Relaxed surfaces of Mg2CuInSe4 (Pmn21)

Miller indices refer to the conventional cell with roughly a = 8.4 Å, b = 7.2 Å, c = 6.8 Å. A slab's termination, or an adsorbate's site, needn't be the most stable one. Unless it was free, the lattice is the bulk crystal's, which may come from another functional.

A (110) slab (4 Cu, 4 In, 8 Mg and 16 Se atoms), relaxed in r2SCAN:
32
Lattice="6.8059 0 0 0 11.0032 0 0 0 24.346" pbc="T T F"
Se 0.973 2.449 7.078
Se 4.219 10.905 7.478
Cu 3.149 1.971 7.82
Mg 6.583 0.506 8.07
Se 0.818 6.425 8.381
Se 4.258 3.853 8.892
In 0.107 3.992 8.932
Mg 3.201 6.134 9.051
In 3.447 10.259 9.828
Se 0.84 10.244 9.985
Mg 0.045 7.84 10.368
Se 4.28 7.849 10.515
Mg 3.463 3.102 11.242
Se 0.872 3.092 11.297
Cu 0.04 0.817 11.664
Se 4.413 0.782 11.723
Se 1.01 7.067 12.623
Cu 3.443 7.032 12.682
Se 4.275 4.757 13.049
Mg 0.06 4.748 13.104
Se 0.877 0 13.831
Mg 3.448 0.01 13.978
Se 4.243 8.608 14.361
In 0.044 8.593 14.518
Mg 6.604 1.716 15.295
In 3.51 3.858 15.414
Se 0.855 3.997 15.454
Se 4.22 1.424 15.965
Mg 3.18 7.343 16.276
Cu 6.552 5.879 16.526
Se 0.816 7.948 16.868
Se 4.376 5.401 17.268

A (010) slab (4 Cu, 4 In, 8 Mg and 16 Se atoms), relaxed in r2SCAN:
32
Lattice="6.8059 0 0 0 8.331 0 0 0 26.5114" pbc="T T F"
Se 4.216 0 7.001
Se 4.171 4.165 7.132
Cu 6.333 0 7.924
In 6.549 4.165 7.9
Mg 3.523 1.966 8.34
Mg 3.523 6.365 8.34
Se 0.862 1.925 8.456
Se 0.862 6.406 8.456
Se 4.276 2.179 10.846
Se 4.276 6.152 10.846
Mg 0.051 2.041 10.935
Mg 0.051 6.29 10.935
In 3.486 0 12.043
Se 1.009 4.165 12.027
Cu 3.441 4.165 11.997
Se 0.874 0 12.216
Se 4.277 4.165 14.295
Cu 0.038 0 14.514
Se 4.412 0 14.484
In 0.084 4.165 14.469
Mg 3.454 2.124 15.576
Mg 3.454 6.207 15.576
Se 0.873 1.987 15.665
Se 0.873 6.344 15.665
Se 4.265 2.24 18.055
Se 4.265 6.091 18.055
Mg 0.12 2.199 18.171
Mg 0.12 6.132 18.171
In 3.146 0 18.612
Cu 2.93 4.165 18.587
Se 0.768 0 19.379
Se 0.814 4.165 19.511

A (100) slab (4 Cu, 4 In, 8 Mg and 16 Se atoms), relaxed in r2SCAN with the first 16 atoms held:
32
Lattice="6.8059 0 0 0 7.1879 0 0 0 29.0213" pbc="T T F"
Se 4.356 1.217 11.335
Cu 6.787 1.203 11.335
In 3.396 5.988 11.335
Se 0.787 6.086 11.335
Se 0.816 2.372 13.316
Mg 3.398 2.372 13.419
Mg 6.801 4.816 13.417
Se 4.219 4.816 13.52
Se 4.19 1.102 15.501
In 6.799 1.2 15.501
Se 0.953 5.971 15.501
Cu 3.384 5.984 15.501
Se 4.219 4.816 17.482
Mg 3.398 2.372 17.583
Mg 6.801 4.816 17.585
Se 0.816 2.372 17.686
Se 4.139 1.245 7.001
Se 0.963 5.943 7.091
In 6.523 0.846 7.692
Cu 3.162 6.447 7.775
Mg 3.427 2.343 9.187
Mg 0.046 4.833 9.199
Se 4.247 4.816 9.168
Se 0.852 2.409 9.404
Se 4.368 1.209 19.671
In 3.363 5.985 19.671
Se 0.748 6.08 19.691
Cu 0.073 1.374 19.806
Mg 6.572 4.272 21.225
Mg 3.045 2.593 21.348
Se 4.169 4.813 21.836
Se 0.716 2.125 21.977

A (120) slab (8 Cu, 8 In, 16 Mg and 32 Se atoms), relaxed in r2SCAN:
64
Lattice="6.8059 0 0 0 18.1462 0 0 0 27.1658" pbc="T T F"
Se 4.161 1.34 7.157
Se 0.787 3.92 7.456
Se 4.235 8.586 7.844
In 6.544 1.656 7.927
Mg 3.138 3.387 8.188
Se 1.037 11.128 8.277
Mg 6.576 9.023 8.638
Se 4.286 15.602 8.604
Cu 3.233 10.479 8.854
Mg 3.521 17.879 9.132
Se 0.848 17.947 9.26
Cu 6.373 15.91 9.54
Mg 0.036 4.85 9.778
Se 4.279 4.811 9.866
In 3.445 7.348 9.928
Se 0.842 7.225 10.094
Se 4.286 11.92 10.463
In 0.109 12.014 10.497
Mg 3.535 14.393 10.643
Se 0.916 14.481 10.851
Se 4.242 1.018 11.316
Mg 0.026 0.916 11.491
Se 0.972 3.314 11.628
Cu 3.414 3.303 11.588
Cu 0.048 8.169 12.216
Se 4.417 8.166 12.196
Se 0.893 10.443 12.475
Mg 3.471 10.553 12.467
Se 4.254 15.168 13.074
Mg 0.031 15.277 13.121
In 3.451 17.625 13.303
Se 0.838 17.708 13.473
Se 4.241 4.263 13.693
In 0.048 4.346 13.863
Mg 3.434 6.694 14.045
Se 0.851 6.803 14.092
Mg 0.068 11.418 14.699
Se 4.296 11.528 14.69
Se 1.014 13.805 14.97
Cu 3.451 13.802 14.95
Se 4.375 0.511 15.538
Cu 0.011 0.522 15.578
Mg 3.429 2.908 15.675
Se 0.839 2.807 15.85
Se 4.319 7.49 16.315
Mg 0.132 7.578 16.523
In 3.512 9.957 16.669
Se 0.883 10.051 16.703
Se 4.245 14.746 17.072
In 0.042 14.623 17.238
Se 0.876 17.16 17.3
Mg 3.439 17.121 17.387
Cu 2.97 6.061 17.625
Se 4.251 4.024 17.906
Mg 0.118 4.092 18.034
Cu 6.636 11.492 18.311
Mg 3.173 12.948 18.528
Se 0.883 6.369 18.562
Se 4.44 10.843 18.889
Mg 6.541 0.438 18.977
In 3.141 2.169 19.239
Se 0.832 13.385 19.322
Se 4.19 18.051 19.71
Se 0.758 2.485 20.009
